Relaxed structures from a DFT study of these cases:
- a Si vacancy with added 2 H near the interface of Si3N4 on Si(001)
- a Si vacancy near the interface of Si3N4 on Si(001)

They can include metastable forms and reference structures, such as a clean host or a free molecule. Learned potentials proposed many of the starting structures, and made any amorphous part.

A periodic cell (H20N72Si162, charge +1, net moment 1 μB), relaxed in r2SCAN:
254
Lattice="11.5491 0 0 0 11.5491 0 0.5542 0.4135 28.1478" pbc="T T T"
N 6.865 3.53 0.028
N 11.407 5.031 0.085
Si 6.572 8.952 0.055
N 6.564 10.641 0.124
H 0.115 5.993 0.272
N 4.044 3.937 0.459
N 4.164 0.226 0.57
Si 9.722 0.46 0.801
Si 9.932 4.557 0.983
Si 9.729 8.467 0.976
Si 2.486 3.465 1.145
Si 5.645 3.8 1.215
Si 2.557 11.524 1.24
Si 2.817 7.73 1.326
Si 5.652 11.419 1.414
Si 5.213 7.835 1.549
Si 9.973 2.369 2.223
Si 2.13 5.666 2.341
Si 9.775 6.39 2.377
Si 5.888 5.808 2.508
Si 9.636 10.207 2.485
Si 5.996 1.921 2.582
Si 2.167 9.641 2.577
Si 2.271 1.81 2.706
Si 5.72 9.682 2.932
Si 8.039 2.164 3.73
Si 0.19 6.054 3.699
Si 0.205 2.148 3.794
Si 7.875 6.05 3.769
Si 0.102 9.886 3.77
Si 3.968 5.771 3.886
Si 7.828 9.851 3.956
Si 4.148 1.932 4.059
Si 3.842 9.736 4.221
Si 0.184 4.112 5.113
Si 7.93 4.083 5.12
Si 0.171 7.923 5.138
Si 0.166 0.224 5.201
Si 7.895 0.271 5.232
Si 7.852 7.884 5.239
Si 4.047 3.929 5.303
Si 3.949 7.699 5.315
Si 4.005 0.122 5.497
Si 9.829 4.066 6.52
Si 9.811 7.851 6.544
Si 9.809 0.181 6.61
Si 2.063 4.034 6.565
Si 6.019 4.035 6.562
Si 2.022 7.844 6.612
Si 5.928 7.835 6.597
Si 2.013 0.201 6.695
Si 6.012 0.186 6.69
Si 9.811 2.161 7.92
Si 9.812 5.954 7.945
Si 9.806 9.752 7.942
Si 2.037 2.156 7.987
Si 5.974 2.151 7.981
Si 2.055 5.933 7.963
Si 5.963 5.934 7.963
Si 5.968 9.749 7.973
Si 2.066 9.761 7.974
Si 4.005 2.159 9.296
Si 7.905 2.159 9.317
Si 11.715 5.938 9.345
Si 4.005 5.957 9.295
Si 7.88 5.954 9.317
Si 7.886 9.719 9.327
Si 11.711 9.73 9.345
Si 4.015 9.767 9.306
Si 11.686 2.161 9.352
Si 4.012 0.183 10.584
Si 7.907 0.169 10.564
Si 11.7 0.167 10.597
Si 3.993 4.07 10.692
Si 7.869 4.078 10.723
Si 4.01 7.843 10.712
Si 11.72 4.073 10.754
Si 7.86 7.816 10.757
Si 11.731 7.816 10.766
Si 2.08 0.187 11.92
Si 5.972 0.19 11.869
Si 9.794 11.668 11.951
Si 2.117 4.099 12.122
Si 5.9 4.1 12.062
Si 9.791 4.081 12.089
Si 5.899 7.826 12.13
Si 9.792 7.78 12.115
Si 2.128 7.835 12.153
Si 5.992 2.087 13.227
Si 9.795 2.061 13.244
Si 2.026 2.079 13.292
Si 9.792 9.762 13.346
Si 2.071 9.877 13.338
Si 5.975 9.884 13.28
Si 5.861 5.911 13.614
Si 9.794 5.915 13.603
Si 2.145 5.937 13.658
H 3.092 2.026 14.334
H 4.924 2.013 14.265
Si 7.886 2.01 14.52
Si 11.67 2.017 14.583
Si 4.044 10.175 14.563
Si 7.864 9.743 14.674
Si 11.697 9.789 14.71
Si 7.806 5.847 14.936
Si 11.748 5.929 15.006
Si 4.019 6.036 15.218
Si 7.859 11.719 15.922
Si 4.119 8.36 15.974
Si 11.623 11.73 16.02
Si 7.84 3.731 16.068
Si 11.705 3.782 16.088
Si 7.77 7.874 16.146
Si 4.024 0.346 16.205
Si 11.82 7.993 16.245
H 9.595 9.806 17.152
Si 9.677 0.675 17.305
Si 9.778 3.144 17.293
Si 9.729 8.318 17.318
Si 1.961 0.263 17.407
Si 3.972 4.271 17.427
Si 2.332 8.715 17.382
Si 6.061 11.706 17.407
Si 5.92 8.569 17.459
Si 6.193 3.193 17.69
Si 1.744 3.293 17.774
N 6.124 10.145 18.211
N 2.087 10.268 18.262
N 6.337 1.54 18.482
N 1.579 1.639 18.51
N 2.753 7.431 18.513
N 5.634 7.376 18.701
N 9.794 3.993 18.885
N 1.27 4.544 18.94
H 6.407 6.74 18.87
H 11.565 7.188 18.883
H 6.88 10.107 18.909
N 6.689 4.336 18.962
N 4.003 5.039 19.24
Si 4.161 6.863 19.362
Si 9.915 11.162 19.429
Si 1.336 7.342 19.516
N 11.119 9.897 19.461
Si 9.81 8.717 19.626
Si 8.244 4.066 19.706
Si 11.292 4.25 19.78
Si 1.232 10.159 19.799
Si 0.759 1.364 20.085
N 8.735 10.078 20.139
Si 6.449 1.665 20.237
Si 5.403 4.262 20.169
N 10.651 0.87 20.274
Si 2.396 4.883 20.257
H 10.028 1.644 20.479
N 1.639 8.731 20.526
N 7.835 2.622 20.646
N 5.114 2.683 20.686
N 0.507 2.937 20.671
N 1.726 6.336 20.795
N 1.583 11.533 20.824
H 4.032 10.295 20.853
N 9.292 7.758 20.995
H 6.155 8.701 20.997
N 8.395 5.051 21.117
N 4.128 7.118 21.122
N 10.948 5.072 21.286
N 6.008 0.548 21.511
H 6.518 5.793 21.537
Si 2.566 7.724 21.514
N 5.761 5.122 21.597
Si 8.355 9.213 21.622
Si 9.599 6.159 21.706
N 6.626 9.202 21.749
N 3.112 4.37 21.752
N 3.999 10.392 21.87
Si 8.314 3.588 22.024
Si 11.257 3.496 22.066
Si 4.899 1.778 22.158
Si 4.282 5.697 22.197
Si 2.663 11.465 22.233
N 3.184 1.57 22.346
Si 5.71 10.559 22.304
N 9.798 2.778 22.399
H 11.601 8.794 22.523
Si 2.521 3.099 22.816
H 11.037 11.568 22.803
N 11.32 7.971 23.046
N 2.433 8.073 23.101
N 0.843 3.046 23.217
N 8.978 9.534 23.243
N 9.31 6.415 23.436
N 7.999 3.804 23.727
N 5.457 2.025 23.807
Si 9.836 8.082 23.847
N 2.117 10.832 23.805
N 10.91 11.518 23.813
N 8.238 0.937 23.858
Si 9.117 2.406 23.923
N 4.239 5.941 23.892
Si 1.121 7.426 23.927
N 6.067 10.814 24.005
N 1.379 5.781 24.065
H 4.461 7.919 24.231
Si 9.246 11.077 24.188
N 3.115 3.533 24.339
Si 2.689 9.241 24.317
Si 6.604 0.873 24.446
H 0.62 5.269 24.508
Si 8.407 5.324 24.497
Si 2.842 5.199 24.737
N 4.323 8.818 24.681
Si 12 2.741 24.843
Si 0.819 11.537 24.776
N 7.058 6.302 24.885
Si 5.511 5.642 25.014
N 10.295 2.507 25.082
Si 4.484 2.792 25.061
N 1.423 8.427 25.319
Si 5.574 9.762 25.296
N 1.316 1.485 25.525
N 10.116 8.397 25.563
N 5.25 4.139 25.78
N 11.964 4.09 25.891
N 8.826 10.835 25.861
N 9.13 4.881 26.023
N 11.914 10.709 26.148
N 6.589 1.005 26.186
N 3.939 1.733 26.306
Si 10.326 3.723 26.259
N 6.995 8.839 26.283
Si 11.684 9.033 26.269
Si 6.778 7.077 26.447
Si 8.834 9.223 26.364
N 2.826 5.333 26.471
N 4.752 10.578 26.517
N 5.199 6.52 26.558
Si 2.321 1.718 26.941
Si 5.047 0.633 26.999
H 4.052 10.035 27.005
Si 8.014 11.939 27.036
Si 4.453 5.061 27.066
Si 1.427 4.578 27.156
H 10.299 3.255 27.641
Si 8.592 5.082 27.692
N 7.798 6.581 27.69
Si 12.011 11.077 27.828
N 9.047 1.334 27.898
N 2.068 3.184 27.933
H 2.996 8.328 28.041
N 11.617 9.247 28.032
N 2.05 11.887 27.994
H 7.762 2.976 28.126
H 8.386 7.312 28.084
N 8.853 9 28.071

A periodic cell (H20N72Si162, charge +1, net moment 1 μB), relaxed in r2SCAN:
254
Lattice="11.5491 0 0 0 11.5491 0 0.5542 0.4135 28.1478" pbc="T T T"
N 6.864 3.529 0.027
Si 6.567 8.952 0.044
N 11.406 5.029 0.097
N 6.564 10.64 0.127
H 0.099 5.999 0.265
N 4.039 3.931 0.466
N 4.159 0.224 0.577
Si 9.718 0.459 0.794
Si 9.926 4.557 0.981
Si 9.723 8.469 0.969
Si 2.482 3.456 1.144
Si 5.642 3.793 1.21
Si 2.552 11.515 1.237
Si 2.812 7.718 1.312
Si 5.647 11.411 1.413
Si 5.207 7.829 1.534
Si 9.969 2.366 2.213
Si 2.123 5.656 2.33
Si 9.769 6.39 2.37
Si 5.88 5.803 2.495
Si 9.63 10.205 2.478
Si 5.993 1.912 2.572
Si 2.161 9.626 2.565
Si 2.267 1.799 2.702
Si 5.71 9.669 2.923
Si 8.037 2.153 3.714
Si 0.184 6.045 3.685
Si 0.199 2.137 3.781
Si 7.868 6.04 3.752
Si 0.096 9.872 3.754
Si 3.962 5.761 3.873
Si 7.82 9.837 3.937
Si 4.146 1.919 4.049
Si 3.833 9.721 4.211
Si 0.177 4.1 5.094
Si 7.922 4.072 5.097
Si 0.165 7.911 5.122
Si 0.16 0.209 5.179
Si 7.886 0.258 5.208
Si 7.843 7.872 5.217
Si 4.041 3.917 5.287
Si 3.943 7.684 5.303
Si 3.998 0.108 5.482
Si 2.055 4.018 6.544
Si 6.016 4.018 6.54
Si 9.819 4.048 6.494
Si 9.799 7.835 6.518
Si 9.801 0.161 6.578
Si 2.014 7.829 6.594
Si 5.926 7.82 6.577
Si 2.004 0.186 6.673
Si 6.008 0.169 6.667
Si 9.797 2.137 7.883
Si 2.044 5.916 7.941
Si 5.963 5.916 7.938
Si 9.8 5.936 7.914
Si 5.968 9.734 7.949
Si 9.795 9.736 7.908
Si 2.025 2.139 7.963
Si 5.97 2.132 7.955
Si 2.056 9.747 7.952
Si 3.998 2.138 9.261
Si 7.902 2.133 9.289
Si 11.664 2.136 9.313
Si 4.003 5.934 9.258
Si 7.876 5.922 9.297
Si 11.696 5.915 9.311
Si 4.013 9.749 9.272
Si 7.886 9.706 9.305
Si 11.693 9.713 9.311
Si 4.006 0.162 10.546
Si 7.907 11.702 10.55
Si 11.669 11.694 10.561
Si 3.983 4.049 10.65
Si 7.868 4.037 10.7
Si 11.677 4.045 10.706
Si 4.009 7.824 10.669
Si 7.879 7.796 10.718
Si 11.705 7.798 10.723
Si 5.957 0.189 11.845
Si 2.06 11.717 11.855
Si 5.888 4.043 12.023
Si 2.078 4.066 12.034
Si 9.786 11.66 11.951
Si 9.778 4.053 12.085
Si 2.116 7.787 12.089
Si 5.91 7.774 12.068
Si 9.79 7.761 12.104
Si 2.051 2.059 13.215
Si 5.966 2.057 13.222
Si 6.04 9.847 13.206
Si 9.806 2.044 13.263
Si 9.792 9.746 13.335
Si 2.006 9.847 13.258
Si 5.894 5.868 13.536
Si 2.109 5.889 13.569
Si 9.796 5.896 13.592
H 3.285 2.037 14.055
Si 4.045 9.868 14.355
Si 7.853 2.002 14.53
Si 11.726 2.016 14.585
Si 7.875 9.723 14.678
Si 11.693 9.762 14.71
Si 7.807 5.826 14.922
Si 4.015 5.82 15.028
Si 11.757 5.907 14.989
H 4.009 11.467 15.123
Si 7.857 11.706 15.924
Si 4.103 8.204 15.958
Si 11.648 11.718 16.002
Si 7.866 3.725 16.081
Si 11.742 3.777 16.104
Si 7.774 7.854 16.142
Si 11.836 7.968 16.242
Si 4.023 0.972 16.417
Si 4.01 3.462 16.758
H 9.614 9.785 17.12
Si 9.698 0.672 17.297
Si 9.807 3.154 17.296
Si 9.741 8.299 17.314
Si 1.957 0.281 17.44
Si 5.904 8.534 17.439
Si 2.347 8.693 17.389
Si 6.061 11.745 17.428
Si 6.239 3.176 17.714
Si 1.775 3.266 17.801
N 6.012 10.144 18.149
N 2.113 10.268 18.243
N 6.421 1.527 18.523
N 1.515 1.621 18.533
N 2.781 7.442 18.529
N 5.653 7.386 18.715
H 6.395 6.695 18.798
N 9.815 3.999 18.884
H 11.599 7.189 18.898
H 6.661 10.096 18.945
N 6.682 4.337 18.97
N 1.337 4.518 18.967
N 4.034 5.1 19.433
Si 4.188 6.836 19.403
N 11.133 9.901 19.445
Si 9.916 11.158 19.431
Si 1.37 7.34 19.538
Si 9.823 8.718 19.623
Si 8.251 4.076 19.71
Si 11.333 4.25 19.787
Si 1.248 10.16 19.797
Si 0.725 1.355 20.115
N 8.737 10.07 20.119
Si 5.383 4.295 20.198
N 10.621 0.851 20.315
Si 6.472 1.682 20.274
Si 2.487 4.899 20.273
H 9.998 1.62 20.544
N 1.658 8.742 20.535
N 7.853 2.638 20.666
N 5.129 2.692 20.7
N 0.484 2.924 20.686
N 1.767 6.344 20.814
N 1.581 11.533 20.83
H 4.021 10.274 20.874
N 9.306 7.766 20.991
N 8.411 5.068 21.113
H 6.112 8.624 21.098
N 4.176 7.179 21.178
N 10.969 5.085 21.287
N 6.015 0.556 21.533
Si 2.6 7.74 21.53
H 6.538 5.784 21.61
Si 8.352 9.215 21.61
N 5.792 5.101 21.671
Si 9.616 6.167 21.704
N 3.105 4.376 21.814
N 6.626 9.215 21.75
N 3.999 10.402 21.887
Si 8.311 3.617 22.036
Si 11.258 3.509 22.077
Si 4.894 1.792 22.167
Si 4.3 5.709 22.22
Si 2.661 11.474 22.245
Si 5.71 10.567 22.313
N 3.179 1.577 22.364
N 9.795 2.807 22.419
H 11.603 8.787 22.51
Si 2.517 3.11 22.845
H 11.033 11.573 22.805
N 11.316 7.976 23.046
N 2.422 8.086 23.114
N 0.835 3.046 23.232
N 8.977 9.546 23.233
N 9.304 6.425 23.434
N 7.992 3.819 23.741
N 5.449 2.034 23.821
Si 9.831 8.092 23.84
N 2.11 10.84 23.817
N 10.903 11.528 23.816
N 8.231 0.95 23.865
Si 9.109 2.422 23.933
N 4.231 5.954 23.921
Si 1.115 7.431 23.931
N 6.062 10.821 24.017
N 1.37 5.789 24.086
Si 9.239 11.087 24.184
H 4.447 7.919 24.253
Si 2.68 9.248 24.326
N 3.098 3.534 24.378
Si 6.596 0.882 24.451
H 0.61 5.278 24.529
Si 8.403 5.338 24.501
N 4.313 8.823 24.697
Si 2.836 5.207 24.75
Si 0.809 11.542 24.78
Si 11.991 2.744 24.853
N 7.053 6.311 24.898
Si 5.507 5.644 25.027
N 10.285 2.509 25.098
Si 4.479 2.799 25.076
N 1.415 8.431 25.328
Si 5.567 9.767 25.3
N 1.304 1.486 25.538
N 10.108 8.401 25.56
N 5.25 4.143 25.797
N 11.957 4.092 25.904
N 8.819 10.84 25.86
N 9.13 4.896 26.028
N 6.583 1.01 26.194
N 11.899 10.712 26.15
N 3.934 1.734 26.319
Si 10.319 3.731 26.266
N 6.991 8.843 26.29
Si 11.675 9.035 26.267
Si 8.829 9.229 26.359
N 2.82 5.342 26.49
Si 6.775 7.08 26.457
N 4.753 10.579 26.53
N 5.199 6.523 26.578
Si 2.315 1.718 26.943
Si 5.042 0.635 27.004
H 4.04 10.04 27.003
Si 8.009 11.941 27.035
Si 4.448 5.065 27.075
Si 1.424 4.58 27.163
H 10.283 3.266 27.65
Si 8.587 5.086 27.692
N 7.793 6.585 27.705
Si 12.006 11.075 27.827
N 9.04 1.336 27.901
N 2.06 3.182 27.94
H 2.984 8.315 28.03
N 11.614 9.245 28.033
N 2.044 11.883 27.996
H 7.761 2.975 28.117
H 8.391 7.314 28.084
N 8.85 9.002 28.067

A periodic cell (H20N72Si162, charge +1, net moment 1 μB), relaxed in r2SCAN:
254
Lattice="11.5491 0 0 0 11.5491 0 0.5542 0.4135 28.1478" pbc="T T T"
N 6.869 3.541 0.032
Si 6.568 8.962 0.039
N 11.416 5.03 0.105
N 6.576 10.651 0.136
H 0.098 6.005 0.254
N 4.042 3.935 0.467
N 4.165 0.232 0.582
Si 9.727 0.459 0.795
Si 9.931 4.563 0.978
Si 9.724 8.474 0.962
Si 2.486 3.461 1.141
Si 5.644 3.806 1.211
Si 2.557 11.53 1.239
Si 2.816 7.736 1.319
Si 5.655 11.425 1.415
Si 5.212 7.847 1.539
Si 9.97 2.375 2.226
Si 2.13 5.674 2.337
Si 9.772 6.402 2.379
Si 5.884 5.819 2.499
Si 9.634 10.205 2.488
Si 5.998 1.93 2.581
Si 2.165 9.643 2.577
Si 2.272 1.818 2.713
Si 5.715 9.683 2.931
Si 8.039 2.177 3.727
Si 0.192 6.063 3.688
Si 0.207 2.162 3.789
Si 7.871 6.062 3.759
Si 0.101 9.897 3.759
Si 3.969 5.782 3.88
Si 7.821 9.866 3.948
Si 4.152 1.945 4.056
Si 3.837 9.751 4.218
Si 0.183 4.129 5.111
Si 7.93 4.1 5.114
Si 0.173 7.936 5.128
Si 0.167 0.237 5.189
Si 7.895 0.286 5.222
Si 7.85 7.897 5.228
Si 4.047 3.943 5.302
Si 3.955 7.707 5.311
Si 4.007 0.134 5.495
Si 9.829 4.086 6.512
Si 9.81 7.87 6.521
Si 9.81 0.196 6.587
Si 2.064 4.051 6.561
Si 6.023 4.051 6.556
Si 2.022 7.865 6.599
Si 5.932 7.854 6.589
Si 2.011 0.218 6.682
Si 6.015 0.2 6.678
Si 9.812 2.171 7.895
Si 9.813 5.984 7.929
Si 9.81 9.772 7.911
Si 2.036 2.17 7.976
Si 5.979 2.163 7.969
Si 2.056 5.955 7.955
Si 5.967 5.951 7.956
Si 2.069 9.782 7.962
Si 5.975 9.769 7.963
Si 4.008 2.174 9.275
Si 7.916 2.17 9.294
Si 11.678 2.173 9.327
Si 4.009 5.984 9.281
Si 7.889 5.986 9.305
Si 11.71 5.973 9.331
Si 7.902 9.74 9.303
Si 11.701 9.75 9.317
Si 4.02 9.79 9.289
Si 7.921 0.181 10.544
Si 4.017 0.203 10.569
Si 11.691 0.179 10.57
Si 3.996 4.086 10.659
Si 7.894 4.092 10.683
Si 11.701 4.09 10.711
Si 4.015 7.874 10.695
Si 7.871 7.855 10.743
Si 11.732 7.858 10.751
Si 5.988 0.208 11.842
Si 2.068 0.2 11.884
Si 9.799 11.683 11.947
Si 5.93 4.124 11.994
Si 2.094 4.122 12.052
Si 9.795 4.087 12.082
Si 9.797 7.797 12.11
Si 2.132 7.891 12.132
Si 5.907 7.886 12.108
Si 1.996 2.107 13.22
Si 6.028 2.12 13.168
Si 9.801 2.069 13.254
Si 9.795 9.778 13.342
Si 5.951 9.936 13.301
Si 2.096 9.929 13.352
Si 5.9 5.94 13.517
Si 9.804 5.924 13.595
Si 2.122 5.962 13.563
H 4.892 2.059 14.114
H 3.131 2.062 14.166
Si 7.881 2.02 14.528
Si 11.69 2.028 14.591
Si 4.042 10.321 14.635
Si 7.861 9.76 14.671
Si 11.706 9.794 14.705
Si 7.805 5.851 14.917
Si 11.77 5.926 14.989
Si 4.028 5.953 15.003
Si 4.114 8.351 15.929
Si 7.846 11.724 15.934
Si 11.636 11.728 16.017
Si 7.857 3.741 16.08
Si 11.744 3.788 16.108
Si 7.769 7.878 16.13
Si 11.839 7.989 16.233
Si 4.007 0.686 16.293
Si 4.001 3.245 16.733
H 9.608 9.794 17.135
Si 9.687 0.687 17.302
Si 9.802 3.167 17.289
Si 9.738 8.305 17.304
Si 5.898 8.533 17.449
Si 2.359 8.683 17.395
Si 6.037 11.709 17.446
Si 1.965 11.793 17.447
Si 6.23 3.131 17.708
Si 1.778 3.219 17.801
N 6.065 10.12 18.186
N 2.094 10.239 18.265
N 6.423 1.496 18.531
N 1.504 1.585 18.542
N 2.771 7.423 18.53
H 6.365 6.63 18.731
N 5.648 7.35 18.696
N 9.81 3.995 18.887
H 11.591 7.166 18.892
H 6.773 10.075 18.931
N 6.673 4.309 18.961
N 1.341 4.484 18.963
N 4.029 5.079 19.431
Si 4.182 6.814 19.388
Si 9.902 11.155 19.434
Si 1.361 7.32 19.534
N 11.116 9.895 19.456
Si 9.81 8.711 19.616
Si 8.243 4.063 19.705
Si 11.332 4.234 19.782
Si 1.232 10.139 19.808
Si 0.713 1.334 20.119
N 8.719 10.062 20.117
Si 5.378 4.276 20.189
N 10.607 0.835 20.337
Si 6.469 1.666 20.274
Si 2.486 4.877 20.265
N 1.635 8.718 20.546
H 9.988 1.611 20.55
N 7.847 2.629 20.671
N 5.125 2.676 20.701
N 0.475 2.906 20.69
N 1.762 6.321 20.809
N 1.568 11.514 20.845
H 4.013 10.245 20.884
N 9.302 7.762 20.994
N 8.403 5.061 21.108
H 6.11 8.621 21.099
N 4.17 7.164 21.171
N 10.964 5.075 21.283
N 6.015 0.547 21.544
Si 2.591 7.716 21.525
H 6.529 5.773 21.593
Si 8.346 9.208 21.607
N 5.79 5.084 21.665
Si 9.611 6.158 21.695
N 3.102 4.362 21.816
N 6.621 9.201 21.763
N 3.995 10.392 21.895
Si 8.302 3.614 22.035
Si 11.253 3.503 22.075
Si 4.889 1.783 22.166
Si 4.299 5.696 22.209
Si 2.656 11.464 22.243
Si 5.706 10.559 22.314
N 3.175 1.566 22.372
N 9.788 2.81 22.427
H 11.604 8.764 22.482
Si 2.512 3.1 22.845
H 11.034 11.574 22.807
N 11.316 7.974 23.049
N 2.424 8.075 23.113
N 0.829 3.042 23.237
N 8.974 9.545 23.235
N 9.301 6.423 23.43
N 7.984 3.82 23.745
N 5.447 2.032 23.823
Si 9.829 8.091 23.833
N 2.11 10.833 23.822
N 10.903 11.53 23.818
N 8.229 0.949 23.868
Si 9.102 2.424 23.935
N 4.231 5.946 23.916
Si 1.114 7.426 23.928
N 6.059 10.818 24.022
N 1.367 5.783 24.088
Si 9.239 11.086 24.179
H 4.448 7.92 24.255
Si 2.678 9.24 24.321
Si 6.594 0.88 24.448
N 3.093 3.528 24.381
H 0.604 5.269 24.518
Si 8.4 5.341 24.494
Si 2.836 5.202 24.743
N 4.309 8.82 24.707
Si 0.81 11.538 24.779
Si 11.983 2.74 24.855
N 7.051 6.314 24.9
Si 5.505 5.644 25.021
N 10.276 2.508 25.106
Si 4.478 2.799 25.073
N 1.414 8.424 25.328
Si 5.562 9.769 25.302
N 1.3 1.484 25.543
N 10.107 8.399 25.56
N 5.25 4.142 25.797
N 11.951 4.086 25.913
N 8.824 10.843 25.861
N 9.128 4.906 26.027
N 6.587 1.011 26.196
N 11.903 10.709 26.152
N 3.935 1.734 26.321
Si 10.312 3.736 26.265
N 6.991 8.847 26.296
Si 11.675 9.031 26.262
Si 8.831 9.23 26.355
N 2.821 5.34 26.487
Si 6.771 7.082 26.455
N 4.762 10.577 26.544
N 5.197 6.524 26.578
Si 2.316 1.719 26.94
Si 5.047 0.637 27.004
H 4.03 10.048 27
Si 8.015 11.945 27.03
Si 4.448 5.065 27.07
Si 1.426 4.579 27.161
H 10.259 3.285 27.657
Si 8.588 5.099 27.689
N 7.789 6.594 27.709
Si 12.013 11.071 27.826
N 9.048 1.336 27.907
N 2.063 3.184 27.942
H 2.986 8.334 28.038
N 11.618 9.243 28.034
N 2.046 11.888 28.003
H 7.756 2.986 28.113
H 8.388 7.325 28.084
N 8.852 9.01 28.068
